Relaxed point defects in HfNF (R-3m)

Each is one defect in a periodic cell, named by the atoms that it adds and removes. Nearby atoms may have rearranged, and its site needn't be the most stable one. Unless it was free, the lattice is the bulk crystal's, which may come from another functional.

One F vacancy (F21Hf22N22, charge +1), loosely relaxed in r2SCAN:
65
Lattice="7.2452 -6.2745 0 -7.2452 -2.0915 6.0772 -1.8113 -7.3202 -6.0772" pbc="T T T"
F 0.018 -8.308 -5.467
Hf 3.582 -12.487 -4.316
Hf -1.844 -9.373 -4.332
Hf 1.721 -9.371 -4.3
N -0.047 -10.492 -3.975
N -1.837 -7.277 -3.954
N 3.527 -10.36 -3.892
N 1.777 -7.305 -3.865
N -0.09 -12.561 -2.213
N -1.814 -9.388 -2.209
N -3.663 -6.225 -2.212
N -0.01 -6.217 -2.198
N 5.433 -9.51 -2.128
N 1.666 -9.364 -2.114
N -5.353 -9.332 -2.083
Hf 1.751 -13.52 -1.796
Hf -0.081 -10.501 -1.79
Hf 3.515 -10.402 -1.774
Hf 5.45 -7.359 -1.791
Hf -1.827 -7.276 -1.807
Hf 1.814 -7.259 -1.755
Hf 0.069 -4.156 -1.824
Hf -3.58 -10.47 -1.745
F 1.777 -11.595 -0.627
F -5.491 -11.531 -0.6
F 3.625 -8.378 -0.643
F -7.347 -8.294 -0.575
F 0.093 -2.135 -0.614
F -1.743 -11.324 -0.459
F 1.801 -5.274 -0.544
F -3.098 -8.071 -0.257
F -0.515 -8.011 -0.255
F -1.855 -5.792 -0.255
F -3.76 -10.32 0.491
F 0.24 -10.221 0.453
F -5.353 -7.455 0.502
F 1.76 -7.476 0.531
F -3.588 -4.221 0.494
F -0.127 -4.239 0.505
F 3.706 -4.224 0.522
F -1.941 -13.493 0.616
F 5.441 -7.37 0.575
Hf -7.254 -8.347 1.748
Hf -5.337 -5.234 1.737
Hf 1.749 -5.249 1.724
Hf -1.844 -11.543 1.783
Hf 0.095 -8.465 1.76
Hf -3.661 -8.422 1.769
Hf 3.67 -8.335 1.801
Hf -1.785 -5.189 1.772
N -1.797 -9.45 2.133
N -0.051 -6.363 2.127
N -3.533 -6.319 2.129
N 3.573 -6.252 2.137
N -7.202 -6.212 2.081
N 1.951 -9.448 2.227
N -1.817 -3.127 2.188
N 0.053 -8.467 3.885
N -3.607 -8.385 3.913
N -5.357 -5.286 3.862
N -1.757 -5.213 3.954
Hf -0.011 -6.384 4.264
Hf -3.553 -6.298 4.296
Hf -5.36 -3.182 4.325
F -1.738 -7.402 5.397

One N vacancy (F22Hf22N21, charge +3), relaxed in r2SCAN:
65
Lattice="7.2452 -6.2745 0 -7.2452 -2.0915 6.0772 -1.8113 -7.3202 -6.0772" pbc="T T T"
F 5.438 -12.064 -4.573
Hf 3.405 -12.41 -4.474
F -0.486 -8.074 -4.496
F -2.908 -7.978 -4.374
Hf 1.803 -9.33 -4.325
N 0.09 -10.566 -3.967
N 3.52 -10.393 -3.93
N -0.144 -6.298 -2.362
N -3.506 -6.341 -2.335
N -0.045 -12.61 -2.2
N 5.435 -9.478 -2.153
N -5.467 -9.381 -2.229
N -1.761 -9.427 -2.197
N 1.831 -9.318 -2.146
Hf -5.382 -7.297 -1.879
Hf 0.006 -4.217 -1.877
Hf 0.091 -10.484 -1.841
Hf 3.636 -10.54 -1.823
Hf -3.657 -10.391 -1.842
Hf 1.74 -7.248 -1.838
Hf -1.812 -7.347 -1.575
F 1.896 -11.544 -0.751
F -3.674 -8.373 -0.652
F 1.699 -5.276 -0.688
F 0.048 -8.135 -0.583
F -7.554 -8.577 -0.468
F -1.909 -5.333 -0.5
F 0.053 -1.794 -0.437
F -1.779 -12.333 -0.201
F -6.115 -11.068 -0.211
F 4.619 -7.848 -0.054
F -3.607 -10.645 0.314
F -0.067 -10.428 0.343
F 2.156 -7.477 0.288
F 3.738 -4.104 0.302
F -3.725 -3.863 0.338
F -5.564 -7.326 0.383
F -1.871 -7.461 0.531
F -0.023 -4.11 0.473
Hf -7.037 -8.212 1.594
Hf -1.85 -11.553 1.742
Hf -3.564 -8.362 1.743
Hf -0.052 -8.43 1.659
Hf 3.589 -8.363 1.697
Hf 1.761 -5.277 1.73
Hf -1.846 -5.235 1.737
Hf -5.434 -5.147 1.688
Hf 0.021 -2.357 1.675
N -0.052 -6.299 2.047
N -3.666 -6.245 2.038
N -1.838 -9.514 2.086
N 1.772 -9.378 2.09
N -5.324 -9.333 2.096
N -7.175 -6.166 2.1
N 3.549 -6.225 2.082
N -1.847 -3.207 2.127
N -0.047 -8.378 3.731
N -3.564 -8.35 3.884
N -5.439 -5.18 3.86
N -1.886 -5.222 3.939
Hf -1.765 -9.423 4.234
Hf -3.685 -6.279 4.208
Hf -0.045 -6.331 4.215
Hf -5.497 -3.092 4.22
F -1.495 -7.481 5.635

One N vacancy (F22Hf22N21, charge -3), relaxed in r2SCAN:
65
Lattice="7.2452 -6.2745 0 -7.2452 -2.0915 6.0772 -1.8113 -7.3202 -6.0772" pbc="T T T"
F -0.532 -8.082 -5.352
Hf 1.919 -9.428 -4.316
Hf 3.782 -12.699 -4.082
Hf -1.788 -9.278 -4.118
Hf -0.162 -6.367 -4.111
N 3.65 -10.566 -3.904
N 0.093 -10.415 -3.941
N -0.017 -12.492 -2.22
N 5.392 -9.344 -2.172
N 1.98 -9.368 -2.145
N -1.78 -9.645 -2.012
N 0.096 -6.196 -1.994
Hf -3.685 -10.381 -1.864
N -3.713 -6.315 -1.949
Hf 3.69 -10.534 -1.791
Hf 0.126 -10.403 -1.806
Hf -5.501 -7.36 -1.827
Hf -1.791 -7.389 -1.787
Hf 1.831 -7.285 -1.836
Hf -0.06 -4.138 -1.794
F 0.004 -2.122 -0.753
F 0.026 -8.386 -0.659
F -7.195 -8.287 -0.688
F -3.682 -8.572 -0.58
F 1.645 -11.37 -0.505
F -1.836 -5.109 -0.494
F 3.939 -7.927 -0.396
F 2.171 -5.433 -0.44
F -5.795 -10.974 -0.347
F -1.742 -12.17 -0.248
F 3.704 -3.77 0.308
F 0.209 -4.256 0.449
F -3.731 -3.944 0.447
F -3.54 -10.7 0.488
F -0.251 -10.414 0.526
F -1.822 -7.354 0.527
F -5.302 -7.219 0.496
F 1.787 -7.537 0.61
F -1.838 -14.299 0.74
F -1.322 -0.806 0.734
Hf -0.028 -8.384 1.724
Hf 3.554 -8.374 1.728
Hf -3.662 -8.308 1.682
Hf 1.815 -5.159 1.739
Hf -1.834 -11.5 1.781
Hf -5.456 -5.294 1.755
Hf -1.787 -5.19 1.753
N -5.441 -9.379 2.099
N -1.86 -9.391 2.144
N -7.259 -6.29 2.133
N -3.589 -6.206 2.09
N -0.007 -6.248 2.131
N 3.613 -6.225 2.094
N -1.807 -3.129 2.065
N 1.716 -9.506 2.167
N -3.64 -8.332 3.755
N -0.008 -8.332 3.838
N -3.722 -2.105 3.788
N -5.389 -5.311 3.931
N -1.816 -5.155 3.922
Hf -1.829 -9.352 4.244
Hf -3.59 -6.328 4.284
Hf 0.011 -6.256 4.265
Hf -5.496 -3.167 4.271
F -1.909 -7.35 5.349

One N vacancy (F22Hf22N21, charge +1), loosely relaxed in r2SCAN:
65
Lattice="7.2452 -6.2745 0 -7.2452 -2.0915 6.0772 -1.8113 -7.3202 -6.0772" pbc="T T T"
F -0.421 -8.089 -5.394
Hf 1.852 -9.467 -4.315
Hf 3.7 -12.659 -4.222
Hf -1.831 -9.348 -4.176
N 3.614 -10.524 -3.98
N 0.036 -10.359 -3.897
N -0.127 -6.296 -2.423
N -0.035 -12.484 -2.307
N 3.582 -6.288 -2.168
N -1.809 -9.459 -2.074
N 5.402 -9.485 -2.144
N 1.905 -9.404 -2.093
N -3.581 -6.292 -2.141
Hf 1.751 -13.571 -1.864
Hf 1.741 -7.3 -1.862
Hf 0.068 -10.454 -1.761
Hf 3.65 -10.501 -1.807
Hf -3.745 -10.323 -1.777
Hf 0.005 -4.216 -1.847
Hf -1.793 -7.344 -1.68
Hf 5.474 -7.336 -1.704
F 0.042 -2.163 -0.828
F -3.898 -8.388 -0.654
F 0.08 -8.144 -0.703
F -7.135 -8.062 -0.572
F 1.448 -5.469 -0.584
F 1.657 -11.609 -0.534
F -1.666 -5.401 -0.457
F -5.552 -11.161 -0.39
F -1.677 -12.112 -0.267
F 4.011 -8.117 -0.327
F 3.331 -4.116 0.346
F -0.26 -10.239 0.408
F -3.323 -10.421 0.472
F -1.89 -7.725 0.476
F -3.647 -4.151 0.48
F 1.847 -7.47 0.649
F -1.251 -0.776 0.638
F 0.001 -4.033 0.67
F -5.346 -7.317 0.834
F -1.762 -14.216 0.901
Hf -7.099 -8.302 1.633
Hf 3.484 -8.368 1.743
Hf 1.78 -5.137 1.678
Hf -1.809 -11.46 1.766
Hf -3.552 -8.395 1.787
Hf -0.029 -8.378 1.774
Hf -5.331 -5.303 1.789
Hf -1.77 -5.081 1.771
N -5.381 -9.492 2.106
N -3.436 -6.281 2.124
N -0.061 -6.252 2.1
N -7.217 -6.17 2.119
N 3.63 -6.221 2.096
N 1.724 -9.538 2.16
N -1.879 -2.983 2.162
N -1.78 -9.437 2.318
N -3.796 -2.052 3.834
N 0.048 -8.3 3.907
N -5.32 -5.35 3.913
N -1.797 -5.058 3.937
Hf 0.002 -6.222 4.235
Hf -3.496 -6.305 4.264
Hf -5.488 -3.211 4.265
F -1.846 -7.202 5.445

One N vacancy (F22Hf22N21, charge -1), loosely relaxed in r2SCAN:
65
Lattice="7.2452 -6.2745 0 -7.2452 -2.0915 6.0772 -1.8113 -7.3202 -6.0772" pbc="T T T"
F -0.484 -8.113 -5.427
Hf 1.925 -9.425 -4.324
Hf 3.681 -12.695 -4.171
Hf -0.079 -6.39 -4.194
Hf -1.76 -9.309 -4.142
N 0.083 -10.401 -3.957
N 3.648 -10.589 -3.91
N -5.552 -9.325 -2.252
N -0.032 -12.474 -2.25
N 5.393 -9.431 -2.172
N 2.008 -9.313 -2.172
N -3.545 -6.379 -2.091
N -0.113 -6.197 -2.102
N -1.825 -9.643 -2.048
Hf 1.765 -7.278 -1.857
Hf 1.726 -13.56 -1.796
Hf 3.673 -10.547 -1.784
Hf -3.743 -10.396 -1.836
Hf 0.13 -10.367 -1.833
Hf -0.011 -4.126 -1.797
Hf -1.765 -7.488 -1.727
F -0.009 -2.123 -0.783
F 1.768 -11.446 -0.749
F 0.036 -8.388 -0.655
F -3.636 -8.556 -0.565
F -7.196 -8.188 -0.604
F 1.909 -5.4 -0.562
F -5.671 -11.019 -0.395
F -1.928 -5.134 -0.41
F 4.013 -8.008 -0.335
F -1.75 -12.139 -0.241
F 3.574 -3.882 0.353
F -0.088 -10.476 0.491
F -1.793 -7.41 0.532
F -5.256 -7.169 0.468
F 0.113 -4.167 0.518
F -3.845 -3.984 0.491
F -3.517 -10.645 0.572
F 1.799 -7.509 0.584
F -1.272 -0.812 0.732
F -1.833 -14.257 0.838
Hf 3.515 -8.374 1.74
Hf -3.612 -8.325 1.707
Hf 1.801 -5.142 1.718
Hf -1.802 -11.503 1.774
Hf -0.01 -8.357 1.775
Hf -5.429 -5.268 1.783
Hf -1.797 -5.17 1.769
N -5.444 -9.347 2.07
N -7.228 -6.299 2.141
N -3.572 -6.241 2.114
N -0.018 -6.225 2.129
N 3.606 -6.207 2.081
N -1.85 -3.102 2.109
N 1.72 -9.471 2.214
N -1.799 -9.423 2.168
N -3.644 -8.395 3.802
N -0.01 -8.301 3.886
N -5.358 -5.281 3.921
N -1.836 -5.156 3.956
Hf -1.81 -9.393 4.28
Hf -3.58 -6.347 4.284
Hf 0.004 -6.227 4.266
Hf -5.486 -3.137 4.302
F -1.93 -7.347 5.424

One N vacancy (F22Hf22N21, charge -2, atomic moments summing to 0.7 μB), loosely relaxed in r2SCAN:
65
Lattice="7.2452 -6.2745 0 -7.2452 -2.0915 6.0772 -1.8113 -7.3202 -6.0772" pbc="T T T"
F -0.521 -8.097 -5.377
Hf 1.92 -9.429 -4.322
Hf 3.743 -12.693 -4.122
Hf -1.77 -9.298 -4.127
Hf -0.129 -6.382 -4.139
N 3.657 -10.581 -3.894
N 0.09 -10.417 -3.947
N -0.025 -12.483 -2.224
N 5.377 -9.38 -2.171
N 1.991 -9.348 -2.159
N -1.804 -9.646 -2.02
N -3.635 -6.354 -2.014
N 0.035 -6.19 -2.024
Hf 1.738 -13.599 -1.808
Hf 3.672 -10.542 -1.777
Hf -3.711 -10.399 -1.845
Hf 0.125 -10.386 -1.814
Hf -1.766 -7.428 -1.755
Hf 1.811 -7.281 -1.843
Hf -0.046 -4.122 -1.783
F -0.017 -2.115 -0.766
F -7.2 -8.272 -0.678
F 1.726 -11.4 -0.604
F -3.667 -8.569 -0.571
F 0.031 -8.396 -0.649
F 2.131 -5.418 -0.479
F -1.857 -5.111 -0.469
F -5.75 -10.968 -0.369
F 3.944 -7.937 -0.38
F -1.758 -12.157 -0.247
F 3.689 -3.782 0.318
F 0.204 -4.234 0.45
F -3.536 -10.684 0.526
F -0.168 -10.459 0.517
F -1.815 -7.365 0.531
F -5.311 -7.209 0.484
F -3.745 -3.95 0.47
F 1.776 -7.499 0.62
F -1.834 -14.292 0.759
F -1.317 -0.823 0.755
Hf -0.021 -8.368 1.741
Hf 3.545 -8.372 1.727
Hf -3.647 -8.314 1.679
Hf 1.803 -5.161 1.733
Hf -1.827 -11.5 1.776
Hf -5.464 -5.284 1.764
Hf -1.806 -5.185 1.759
N -5.448 -9.369 2.087
N -1.831 -9.405 2.143
N -7.264 -6.296 2.147
N -3.601 -6.219 2.095
N -0.022 -6.231 2.138
N 3.616 -6.209 2.095
N -1.819 -3.121 2.093
N 1.725 -9.488 2.179
N -3.64 -8.36 3.753
N -0.009 -8.321 3.849
N -3.719 -2.053 3.792
N -5.387 -5.295 3.927
N -1.837 -5.164 3.936
Hf -1.825 -9.367 4.25
Hf -3.599 -6.343 4.287
Hf 0.003 -6.246 4.27
Hf -5.489 -3.145 4.281
F -1.927 -7.373 5.374

One N vacancy (F22Hf22N21, charge +2, atomic moments summing to 0.6 μB), relaxed in r2SCAN:
65
Lattice="7.2452 -6.2745 0 -7.2452 -2.0915 6.0772 -1.8113 -7.3202 -6.0772" pbc="T T T"
F -0.414 -8.069 -5.088
F 5.462 -12.204 -4.671
Hf 3.455 -12.461 -4.384
Hf 1.786 -9.347 -4.303
Hf -1.838 -9.43 -4.231
N 3.527 -10.389 -3.999
N 0.053 -10.43 -3.932
N -0.139 -6.33 -2.459
N -0.056 -12.513 -2.262
N -3.581 -6.237 -2.276
N 5.434 -9.536 -2.181
N -1.776 -9.452 -2.135
N 1.853 -9.324 -2.106
N 3.653 -6.277 -2.089
Hf 1.768 -13.564 -1.861
Hf 0.019 -4.235 -1.882
Hf 0.072 -10.455 -1.796
Hf 3.618 -10.466 -1.828
Hf -3.727 -10.318 -1.8
Hf 1.726 -7.249 -1.807
Hf 5.495 -7.386 -1.709
Hf -1.83 -7.334 -1.64
F -3.783 -8.321 -0.816
F 0.077 -2.142 -0.716
F 1.705 -11.51 -0.617
F 0.051 -8.086 -0.621
F 1.434 -5.376 -0.597
F -7.319 -8.197 -0.538
F -1.64 -5.453 -0.465
F -5.661 -11.22 -0.358
F 4.125 -8.257 -0.321
F -1.744 -12.358 -0.161
F -0.353 -10.306 0.342
F -3.293 -10.395 0.377
F 3.493 -4.281 0.414
F -1.924 -7.728 0.497
F 1.972 -7.433 0.49
F -3.612 -4.243 0.484
F -5.325 -7.275 0.614
F -0.052 -4.048 0.732
F -1.273 -0.703 0.742
Hf -6.992 -8.211 1.588
Hf -1.812 -11.483 1.734
Hf -0.06 -8.409 1.729
Hf 3.494 -8.348 1.734
Hf 1.748 -5.182 1.7
Hf -3.51 -8.387 1.845
Hf -5.29 -5.274 1.753
Hf -1.79 -5.093 1.756
N 1.73 -9.501 2.103
N -5.317 -9.378 2.119
N -3.457 -6.301 2.15
N -0.065 -6.298 2.073
N -7.15 -6.15 2.095
N 3.563 -6.249 2.125
N -1.902 -2.995 2.158
N -1.785 -9.482 2.31
N 0.015 -8.352 3.871
N -5.31 -5.315 3.885
N -1.794 -5.058 3.914
N -3.794 -2.055 3.859
Hf -0.014 -6.271 4.214
Hf -5.493 -3.201 4.222
Hf -3.497 -6.27 4.277
F -1.678 -7.096 5.513

One interstitial F atom (F23Hf22N22, charge -1), loosely relaxed in r2SCAN:
67
Lattice="7.2452 -6.2745 0 -7.2452 -2.0915 6.0772 -1.8113 -7.3202 -6.0772" pbc="T T T"
F 0.161 -8.384 -5.502
Hf 3.638 -12.566 -4.423
Hf -1.909 -9.385 -4.267
Hf 1.676 -9.368 -4.184
Hf 0.073 -6.283 -4.229
N 3.433 -10.466 -3.936
N -1.708 -7.254 -3.924
N 1.863 -7.307 -3.796
N -0.167 -10.317 -3.677
N -3.628 -6.296 -2.304
N 5.266 -9.404 -2.173
N -5.436 -9.27 -2.205
N -2.051 -9.305 -2.213
N 0.055 -6.246 -2.093
N -0.067 -12.454 -2.034
N 1.754 -9.383 -2.023
Hf 1.788 -13.498 -1.852
Hf -3.694 -10.49 -1.81
Hf 3.518 -10.532 -1.766
Hf -1.854 -7.27 -1.819
Hf -0.175 -4.171 -1.779
Hf -0.187 -10.351 -1.668
Hf 1.939 -7.24 -1.706
F -7.429 -8.446 -0.588
F -0.381 -8.43 -0.587
F -1.915 -5.278 -0.585
F 2.076 -11.692 -0.488
F -3.617 -8.132 -0.492
F 3.791 -7.796 -0.519
F -0.156 -2.004 -0.541
F -1.864 -11.083 -0.449
F 1.974 -5.561 -0.372
F 4.491 -4.625 -0.047
F -3.635 -3.731 0.29
F -2.017 -13.308 0.417
F 1.687 -7.819 0.429
F 2.671 -3.513 0.423
F -3.947 -10.456 0.487
F 0.256 -10.447 0.533
F 0.031 -4.175 0.526
F -5.588 -7.421 0.67
F -1.807 -7.255 0.8
F -1.862 -1.096 1.091
Hf -2 -11.56 1.743
Hf 0.034 -8.414 1.666
Hf -3.64 -8.31 1.718
Hf 3.582 -8.363 1.752
Hf -5.555 -5.263 1.806
Hf -1.766 -5.319 1.845
Hf 1.754 -5.033 1.799
N -1.866 -9.48 2.043
N 0.135 -6.311 2.122
N -3.695 -6.13 2.111
N 3.476 -6.122 2.109
N 1.907 -9.523 2.228
N -7.433 -6.291 2.16
N -1.889 -3.287 2.183
N 0.038 -8.471 3.675
N -3.526 -8.222 3.796
N -1.711 -5.371 3.934
N -5.632 -5.314 3.932
Hf -1.802 -9.4 4.179
Hf 0.058 -6.429 4.285
Hf -3.711 -6.205 4.301
Hf -5.45 -3.152 4.274
F -3.644 -4.145 5.026
F -1.011 -7.986 5.668

One interstitial N atom (F22Hf22N23, charge +1), loosely relaxed in r2SCAN:
67
Lattice="7.2452 -6.2745 0 -7.2452 -2.0915 6.0772 -1.8113 -7.3202 -6.0772" pbc="T T T"
F -0.256 -8.155 -5.616
F 2.323 -11.333 -5.362
Hf -1.864 -9.249 -4.436
Hf 1.878 -9.458 -4.318
Hf 0.036 -6.344 -4.287
Hf 3.559 -12.545 -4.116
N -0.069 -10.413 -4.096
N -1.845 -7.127 -3.878
N 3.833 -10.448 -3.571
N 4.256 -9.245 -2.77
N -1.855 -9.276 -2.378
N 5.646 -9.216 -2.389
N -0.18 -12.462 -2.229
N 1.68 -9.472 -2.207
N -5.4 -9.368 -2.075
N -3.818 -6.454 -2.053
N 0.125 -6.359 -2.103
N 3.584 -6.3 -2.12
Hf -0.14 -10.398 -1.955
Hf 1.585 -13.588 -1.764
Hf -3.556 -10.359 -1.782
Hf 1.881 -7.411 -1.822
Hf -0.017 -4.223 -1.846
Hf -1.8 -7.303 -1.703
Hf 3.315 -10.635 -1.488
F -1.926 -5.03 -1.245
F 1.558 -11.45 -0.58
F -1.659 -10.966 -0.55
F -5.716 -11.563 -0.497
F -0.313 -8.526 -0.472
F -0.132 -2.261 -0.539
F -3.311 -8.711 -0.352
F 3.597 -8.65 -0.37
F -7.27 -8.056 -0.445
F 2.135 -4.969 -0.346
F -2.049 -13.198 0.374
F 1.649 -7.306 0.412
F -1.978 -6.816 0.372
F -0.162 -4.566 0.409
F -5.134 -7.25 0.495
F -3.559 -4.642 0.544
F -3.666 -10.93 0.572
F 5.393 -7.171 0.685
F 0.103 -10.463 0.945
Hf -1.706 -11.406 1.556
Hf 0.136 -8.385 1.746
Hf 1.637 -5.24 1.715
Hf -3.63 -8.283 1.771
Hf 3.676 -8.298 1.794
Hf -5.389 -5.299 1.811
Hf -1.817 -5.224 1.87
N -5.393 -9.479 2.079
N 2.003 -9.445 2.145
N -1.781 -9.158 2.065
N -7.222 -6.413 2.097
N -1.811 -3.115 2.11
N -0.075 -6.359 2.206
N 3.451 -6.236 2.168
N -3.579 -6.291 2.358
N 0.149 -8.43 3.902
N -5.482 -5.27 3.873
N -1.774 -5.125 3.989
Hf -1.752 -9.28 4.162
Hf -0.03 -6.323 4.324
Hf -5.352 -3.22 4.287
Hf -3.603 -6.274 4.405
F -1.754 -7.381 5.282

One interstitial N atom (F22Hf22N23, charge +3), loosely relaxed in r2SCAN:
67
Lattice="7.2452 -6.2745 0 -7.2452 -2.0915 6.0772 -1.8113 -7.3202 -6.0772" pbc="T T T"
Hf -1.885 -9.369 -4.416
Hf 1.984 -9.321 -4.289
Hf -0.059 -6.383 -4.285
Hf 3.688 -12.551 -4.184
N 0.154 -10.225 -4.009
N 3.652 -10.496 -3.799
N -1.834 -7.38 -3.822
N -0.186 -12.54 -2.51
N -1.872 -9.553 -2.297
N -5.575 -9.266 -2.164
N 5.473 -9.313 -2.242
N 1.867 -9.325 -2.135
N -0.044 -6.398 -2.115
N -3.609 -6.294 -2.07
Hf -0.021 -10.437 -1.918
Hf 1.687 -13.476 -1.818
Hf -3.73 -10.365 -1.849
Hf 1.815 -7.281 -1.793
Hf -0.022 -4.243 -1.842
Hf 3.68 -10.387 -1.734
Hf -1.85 -7.474 -1.726
Hf -1.799 -13.492 -1.479
F 1.458 -11.55 -0.806
F -5.507 -11.449 -0.731
F 0.039 -14.106 -0.46
F -1.504 -11.626 -0.526
F -3.512 -8.697 -0.514
F -0.309 -8.602 -0.468
F 3.814 -8.406 -0.465
F 1.552 -5.2 -0.432
F -1.577 -4.796 -0.435
F 0.136 -2.632 -0.375
F -7.481 -10.163 0.326
F 5.793 -7.158 0.342
F -2.218 -6.985 0.364
F -3.809 -4.487 0.422
F -3.563 -10.856 0.465
F 1.771 -7.523 0.488
F -5.104 -7.165 0.466
F 3.698 -4.086 0.503
F -1.995 -13.701 0.627
F 0.057 -10.616 0.798
N -0.206 -6.616 1.345
F -0.013 -4.318 1.435
Hf -2.082 -4.967 1.618
Hf 2.045 -4.889 1.564
Hf 0.064 -8.803 1.67
Hf -3.627 -8.249 1.696
Hf -1.846 -11.537 1.766
Hf 3.458 -8.222 1.759
Hf -5.453 -5.38 1.779
N -5.405 -9.354 2.076
N -1.878 -9.378 2.073
N 3.656 -6.16 2.085
N -2.05 -2.957 2.052
N 1.898 -9.569 2.165
N -7.295 -6.427 2.151
N -3.586 -6.223 2.262
N -0.135 -6.512 2.493
N -1.689 -5.111 3.786
N 0.059 -8.389 3.851
N -3.675 -8.325 3.919
N -5.458 -5.339 3.866
Hf -1.874 -9.346 4.267
Hf -3.538 -6.219 4.277
Hf -5.398 -3.232 4.278
F -1.835 -7.21 5.257

One interstitial N atom (F22Hf22N23, charge -1), loosely relaxed in r2SCAN:
67
Lattice="7.2452 -6.2745 0 -7.2452 -2.0915 6.0772 -1.8113 -7.3202 -6.0772" pbc="T T T"
F 0.216 -8.678 -5.686
Hf 3.723 -12.623 -4.334
Hf -1.671 -9.488 -4.312
Hf 1.825 -9.397 -4.341
N -1.617 -7.447 -4.027
N 0.109 -10.596 -3.945
N 3.575 -10.487 -3.946
N 1.902 -13.663 -3.74
N -3.245 -6.44 -2.303
N 0.093 -6.199 -2.332
N -0.029 -12.662 -2.163
N -1.684 -9.498 -2.163
N 5.497 -9.432 -2.171
N 1.763 -9.343 -2.199
Hf 0.073 -10.581 -1.788
Hf -3.575 -10.469 -1.802
Hf 3.576 -10.333 -1.803
Hf -1.545 -7.394 -1.834
Hf 1.844 -7.254 -1.824
Hf 0.036 -4.192 -1.794
Hf -5.542 -7.495 -1.677
Hf 5.441 -7.319 -1.743
N -4.26 -5.938 -1.463
F 3.677 -8.414 -0.737
F -1.945 -11.745 -0.65
F -7.205 -8.528 -0.554
F -3.886 -8.507 -0.616
F -0.055 -1.848 -0.602
F 0.21 -8.009 -0.521
F -1.617 -5.448 -0.536
F 1.518 -5.319 -0.491
F -5.026 -11.805 -0.443
F 1.341 -11.109 -0.175
F -0.614 -10.104 0.364
F -1.916 -7.675 0.413
F 5.277 -7.089 0.483
F 3.593 -4.603 0.474
F -0.12 -3.928 0.468
F -3.452 -10.408 0.633
F 2.149 -7.284 0.608
F -5.524 -7.22 0.59
F -3.522 -4.125 0.563
F -1.729 -13.643 0.751
Hf -1.79 -5.107 1.632
Hf -3.579 -8.369 1.742
Hf -0.104 -8.405 1.693
Hf -7.195 -8.264 1.699
Hf 1.953 -5.348 1.735
Hf -1.831 -11.475 1.769
Hf 3.609 -8.379 1.806
Hf -5.356 -5.255 1.777
N -0.01 -6.258 1.988
N 1.703 -9.451 2.081
N -5.395 -9.393 2.094
N -3.541 -6.277 2.095
N -7.21 -6.138 2.132
N -1.757 -3 2.144
N -1.866 -9.409 2.3
N -1.791 -5.149 3.692
N -0.024 -8.307 3.814
N -3.629 -8.29 3.934
N -3.691 -2.329 3.88
N -5.363 -5.25 3.971
Hf -0.069 -6.241 4.126
Hf -5.546 -3.159 4.244
Hf -3.505 -6.217 4.269
F -1.676 -7.074 5.378

One interstitial N atom (F22Hf22N23, charge -3), relaxed in r2SCAN:
67
Lattice="7.2452 -6.2745 0 -7.2452 -2.0915 6.0772 -1.8113 -7.3202 -6.0772" pbc="T T T"
F 0.168 -8.708 -5.603
Hf 3.614 -12.632 -4.364
Hf -1.745 -9.503 -4.355
Hf 1.844 -9.25 -4.238
N -1.765 -7.427 -4.054
N 3.414 -10.615 -4.014
N 1.849 -13.609 -3.782
N 0.021 -10.526 -3.842
N 3.623 -8.366 -3.043
N 0.021 -6.361 -2.312
N -1.887 -9.447 -2.198
N -3.453 -6.267 -2.248
N 0.004 -12.665 -2.13
N 1.491 -9.264 -2.129
N 5.482 -9.651 -1.968
N -5.392 -9.417 -2.045
Hf 3.474 -10.268 -1.872
Hf -1.738 -7.344 -1.902
Hf 1.98 -7.276 -1.931
Hf -3.634 -10.522 -1.802
Hf 5.399 -7.486 -1.841
Hf -0.088 -10.514 -1.743
Hf -5.274 -7.256 -1.707
Hf 0.034 -4.341 -1.71
F 1.903 -11.444 -1.043
F 1.706 -5.4 -0.765
F -1.831 -11.556 -0.643
F -0.168 -1.757 -0.48
F -5.083 -11.698 -0.421
F -7.443 -8.597 -0.447
F 3.454 -8.582 -0.416
F -0.319 -8.282 -0.422
F -3.708 -7.989 -0.364
F -1.397 -5.593 -0.405
F 0.316 -10.537 0.42
F -3.439 -10.225 0.4
F 5.094 -7.118 0.418
F -5.851 -6.964 0.4
F -3.526 -4.542 0.358
F 0.193 -3.957 0.447
F 3.438 -4.515 0.474
F 1.832 -7.28 0.64
F -1.71 -13.432 0.774
F -1.895 -7.381 1.055
Hf 0.09 -8.311 1.742
Hf -7.276 -8.21 1.707
Hf -1.968 -5.29 1.701
Hf 3.636 -8.301 1.799
Hf 1.856 -5.244 1.843
Hf -1.978 -11.548 1.928
Hf -3.471 -8.557 1.867
Hf -5.506 -5.205 1.899
N -5.481 -9.177 1.962
N -1.851 -3.128 2.042
N -1.488 -9.562 2.13
N 0.002 -6.158 2.126
N 1.891 -9.379 2.197
N -3.79 -6.277 2.239
N -7.263 -6.19 2.308
N -0.019 -8.298 3.84
N -1.846 -5.213 3.774
N -3.415 -8.206 4.008
N -5.476 -5.126 4.052
Hf -0.041 -6.258 4.227
Hf -3.609 -6.189 4.357
Hf -5.499 -3.046 4.353
F -1.626 -6.98 5.594
